Relaxed structures: Zn0.1875Cd0.8125Se/Hg0.1875Zn0.125Cd0.25Mg0.4375S0.75Se0.25 on InP(001)

Each layer is strained to the substrate's lattice, and an alloy is one quasirandom cell.

Bulk Hg0.1875Zn0.125Cd0.25Mg0.4375S0.75Se0.25, strained in its (001) plane (4 Cd, 3 Hg, 7 Mg, 12 S, 4 Se and 2 Zn atoms), relaxed in r2SCAN+rVV10:
32
Lattice="8.3226 0 0 0 8.3226 0 0 0 11.2305" pbc="T T T"
Mg 0.074 0.008 0.65
Mg 0.1 4.105 0.648
Hg 4.067 4.195 0.622
Cd 4.075 8.287 0.614
Se 6.276 0.037 2.045
Se 6.298 4.136 2.051
S 2.025 8.201 2.148
S 2.013 4.273 2.166
Cd 2.048 2.078 3.498
Zn 2.057 6.234 3.489
Hg 6.306 6.25 3.636
Cd 6.266 2.085 3.669
S 4.01 6.239 4.822
S 4.114 2.085 4.96
S 0.191 6.245 4.963
S 0.037 2.109 5.088
Mg 0.067 8.308 6.309
Cd 4.094 8.283 6.333
Mg 0.009 4.216 6.361
Hg 4.153 4.21 6.399
S 2.011 0.008 7.775
S 1.993 4.153 7.787
S 6.311 4.222 7.805
Se 6.291 8.269 7.783
Mg 2.118 6.241 9.022
Mg 2.041 2.079 9.078
Zn 6.228 6.188 9.106
Mg 6.261 2.141 9.187
S 4.207 6.248 10.311
S 4.111 2.068 10.388
S 0.042 2.066 10.522
Se 8.302 6.217 10.453

A superlattice of the two layers (27 Cd, 5 Hg, 9 Mg, 18 S, 30 Se and 7 Zn atoms), relaxed in r2SCAN:
96
Lattice="8.3226 0 0 0 8.3226 0 0 0 35.5304" pbc="T T T"
Cd 0.052 4.186 0.707
Zn 0.052 8.295 0.731
Cd 4.101 4.21 0.769
Cd 4.111 8.276 0.809
Se 6.378 8.285 2.174
Se 6.263 4.179 2.264
Se 1.939 8.313 2.291
Se 2.049 4.168 2.389
Cd 6.331 2.046 3.805
Cd 1.998 2.049 3.923
Cd 1.989 6.272 3.941
Cd 6.332 6.261 3.868
Se 4.195 2.071 5.346
Se 4.18 6.246 5.371
Se 8.289 2.08 5.602
Se 8.298 6.241 5.633
Cd 4.164 0.006 6.953
Zn 8.306 0.01 6.955
Cd 4.164 4.151 6.952
Zn 8.307 4.151 6.967
Se 1.963 0.002 8.393
Se 6.348 0.002 8.408
Se 1.961 4.16 8.418
Se 6.352 4.161 8.433
Cd 2.009 2.068 10.021
Cd 6.308 2.068 10.023
Cd 2.006 6.257 10.023
Cd 6.31 6.257 10.025
Se 4.161 2.086 11.531
Se 4.162 6.24 11.536
Se 8.317 1.979 11.716
Se 8.315 6.357 11.727
Cd 4.182 0.005 13.142
Cd 4.188 4.159 13.145
Zn 8.301 0.015 13.176
Cd 8.304 4.163 13.18
Se 1.975 0.014 14.594
Se 6.349 0.025 14.66
Se 2.095 4.157 14.725
Se 6.236 4.142 14.794
Cd 2.036 6.288 16.239
Cd 2.049 2.044 16.267
Cd 6.293 6.285 16.309
Cd 6.301 2.042 16.385
Se 4.136 6.299 17.812
Se 4.127 2.03 17.875
Se 0.036 6.258 17.938
Se 0.069 2.066 18.002
Mg 0.109 4.195 19.416
Hg 4.05 4.194 19.421
Mg 0.117 8.291 19.46
Cd 4.05 8.292 19.52
Se 6.312 0.022 20.845
Se 6.309 4.149 20.821
S 1.994 4.288 20.968
S 2.001 8.199 21.013
Cd 2.024 2.104 22.313
Zn 2.055 6.219 22.33
Cd 6.278 2.094 22.441
Hg 6.308 6.237 22.44
S 4.017 6.236 23.634
S 4.121 2.085 23.731
S 0.184 6.227 23.784
S 0.023 2.096 23.896
Mg 0.081 8.294 25.106
Cd 4.102 8.294 25.127
Mg 0.014 4.195 25.154
Hg 4.155 4.195 25.194
S 2.018 0.009 26.57
S 1.993 4.145 26.568
S 6.319 4.212 26.577
Se 6.301 8.273 26.57
Mg 2.11 6.231 27.801
Mg 2.051 2.083 27.863
Zn 6.229 6.177 27.871
Mg 6.278 2.149 27.959
S 4.126 2.09 29.14
S 4.204 6.217 29.06
Se 8.299 6.22 29.219
S 0.049 2.096 29.288
Cd 4.085 8.283 30.541
Mg 0.078 0.032 30.609
Hg 4.055 4.191 30.643
Mg 0.086 4.126 30.656
Se 6.271 0.032 31.973
Se 6.293 4.127 32.066
S 2.039 8.197 32.06
S 1.993 4.276 32.177
Cd 2.065 2.033 33.443
Zn 2.055 6.282 33.45
Cd 6.246 2.039 33.64
Hg 6.285 6.278 33.6
S 3.994 6.255 34.795
S 4.102 2.071 34.941
S 0.179 6.373 34.904
S 0.05 1.944 35.002
